Relaxed point defects in Zn4In2O7 (P63/mmc)

Each is one defect in a periodic cell, named by the atoms that it adds and removes. Nearby atoms may have rearranged, and its site needn't be the most stable one. Unless it was free, the lattice is the bulk crystal's, which may come from another functional.

One O vacancy (In28O97Zn56), relaxed in r2SCAN:
181
Lattice="-8.4692 -2.9338 0 6.7753 -5.8676 0 0 0 33.0084" pbc="T T T"
In -3.39 -5.866 0.007
In 0.002 -5.866 0.009
In 3.385 -5.867 0.009
In -5.079 -2.933 0.007
In -1.695 -2.937 0.007
In 1.695 -2.936 0.009
In 0 0 0.012
O -1.694 -6.837 1.035
O -6.767 -3.916 1.035
O -1.701 -0.983 1.035
O 1.694 -6.846 1.056
O -3.388 -3.912 1.056
O 0 -3.912 1.056
O 3.388 -3.911 1.056
Zn -1.692 -6.824 2.984
Zn 1.696 -6.847 3.013
Zn -6.757 -3.924 2.984
Zn -3.388 -3.912 3.013
Zn -0.002 -3.913 3.013
Zn 3.387 -3.909 3.013
Zn -1.713 -0.988 2.984
O 0 0 3.447
O -3.382 -5.868 3.57
O 0 -5.871 3.569
O 3.391 -5.866 3.569
O -5.084 -2.938 3.57
O -1.696 -2.929 3.57
O 1.691 -2.932 3.569
Zn 0 0 5.37
Zn -3.367 -5.876 5.535
Zn 0.002 -5.896 5.535
Zn 3.411 -5.852 5.535
Zn -5.099 -2.947 5.535
Zn -1.697 -2.912 5.535
Zn 1.669 -2.921 5.535
O -1.688 -6.917 6.058
O 1.725 -6.849 6.078
O -6.84 -3.881 6.058
O -3.388 -3.912 6.079
O -0.018 -3.937 6.078
O 3.375 -3.884 6.078
O -1.634 -0.937 6.058
In -1.677 -7.15 8.252
In 1.761 -6.869 8.252
O -0.044 -5.964 8.252
O -3.271 -5.918 8.252
O 3.493 -5.857 8.252
In -0.054 -3.958 8.252
In -3.388 -3.912 8.252
In -7.048 -3.774 8.252
In 3.374 -3.842 8.252
O -5.184 -3.009 8.252
O -1.708 -2.808 8.252
O 1.632 -2.848 8.252
In -1.439 -0.811 8.252
O -1.688 -6.917 10.446
O 1.725 -6.849 10.426
O -6.84 -3.881 10.446
O -3.388 -3.912 10.426
O -0.018 -3.937 10.426
O 3.375 -3.884 10.426
O -1.634 -0.937 10.446
Zn -3.367 -5.876 10.969
Zn 0.002 -5.896 10.97
Zn 3.411 -5.852 10.97
Zn -5.099 -2.947 10.969
Zn -1.697 -2.912 10.969
Zn 1.669 -2.921 10.97
Zn 0 0 11.134
O -3.382 -5.868 12.935
O 0 -5.871 12.936
O 3.391 -5.866 12.936
O -5.084 -2.938 12.935
O -1.696 -2.929 12.935
O 1.691 -2.932 12.936
O 0 0 13.057
Zn -1.692 -6.824 13.521
Zn 1.696 -6.847 13.491
Zn -6.757 -3.924 13.521
Zn -3.388 -3.912 13.491
Zn -0.002 -3.913 13.491
Zn 3.387 -3.909 13.491
Zn -1.713 -0.988 13.521
O 1.694 -6.846 15.448
O -3.388 -3.912 15.448
O 0 -3.912 15.448
O 3.388 -3.911 15.448
O -1.694 -6.837 15.469
O -6.767 -3.916 15.469
O -1.701 -0.983 15.469
In -3.39 -5.866 16.497
In 0.002 -5.866 16.495
In 3.385 -5.867 16.495
In -5.079 -2.933 16.497
In -1.695 -2.937 16.497
In 1.695 -2.936 16.495
In 0 0 16.492
O 0.001 -7.822 17.532
O -5.078 -4.892 17.535
O -1.693 -4.885 17.535
O 1.694 -4.89 17.532
O 5.08 -4.89 17.532
O -3.392 -1.958 17.535
O 0.001 -1.957 17.532
Zn 0 -7.824 19.486
Zn -5.081 -4.89 19.488
Zn -1.694 -4.889 19.488
Zn 1.694 -4.89 19.488
Zn 5.082 -4.89 19.486
Zn -3.389 -1.956 19.488
Zn 0 -1.956 19.486
O -3.387 -5.868 20.037
O 0 -5.867 20.036
O 3.387 -5.867 20.036
O -5.082 -2.934 20.037
O -1.694 -2.933 20.037
O 1.694 -2.934 20.036
O 0 0 20.036
Zn -3.387 -5.868 21.996
Zn 0 -5.868 21.995
Zn 3.388 -5.868 21.995
Zn -5.082 -2.934 21.996
Zn -1.694 -2.933 21.996
Zn 1.694 -2.934 21.995
Zn 0 0 21.995
O 0 -7.823 22.561
O -5.081 -4.89 22.561
O -1.694 -4.889 22.561
O 1.694 -4.89 22.561
O 5.082 -4.89 22.561
O -3.388 -1.956 22.561
O 0 -1.956 22.561
In 0 -7.823 24.756
O -3.387 -5.868 24.756
O 0 -5.868 24.756
O 3.388 -5.868 24.756
In -5.081 -4.89 24.756
In -1.694 -4.889 24.756
In 1.694 -4.89 24.756
In 5.082 -4.89 24.756
O -5.082 -2.934 24.756
O -1.694 -2.933 24.756
O 1.694 -2.934 24.756
In -3.388 -1.956 24.756
In 0 -1.956 24.756
O 0 0 24.756
O 0 -7.823 26.951
O -5.081 -4.89 26.951
O -1.694 -4.889 26.951
O 1.694 -4.89 26.951
O 5.082 -4.89 26.951
O -3.388 -1.956 26.951
O 0 -1.956 26.951
Zn -3.387 -5.868 27.516
Zn 0 -5.868 27.517
Zn 3.388 -5.868 27.517
Zn -5.082 -2.934 27.516
Zn -1.694 -2.933 27.516
Zn 1.694 -2.934 27.517
Zn 0 0 27.518
O -3.387 -5.868 29.475
O 0 -5.867 29.476
O 3.387 -5.867 29.476
O -5.082 -2.934 29.475
O -1.694 -2.933 29.475
O 1.694 -2.934 29.476
O 0 0 29.477
Zn 0 -7.824 30.027
Zn -5.081 -4.89 30.024
Zn -1.694 -4.889 30.024
Zn 1.694 -4.89 30.025
Zn 5.082 -4.89 30.027
Zn -3.389 -1.956 30.024
Zn 0 -1.956 30.027
O 0.001 -7.822 31.98
O -5.078 -4.892 31.978
O -1.693 -4.885 31.978
O 1.694 -4.89 31.98
O 5.08 -4.89 31.98
O -3.392 -1.958 31.978
O 0.001 -1.957 31.98
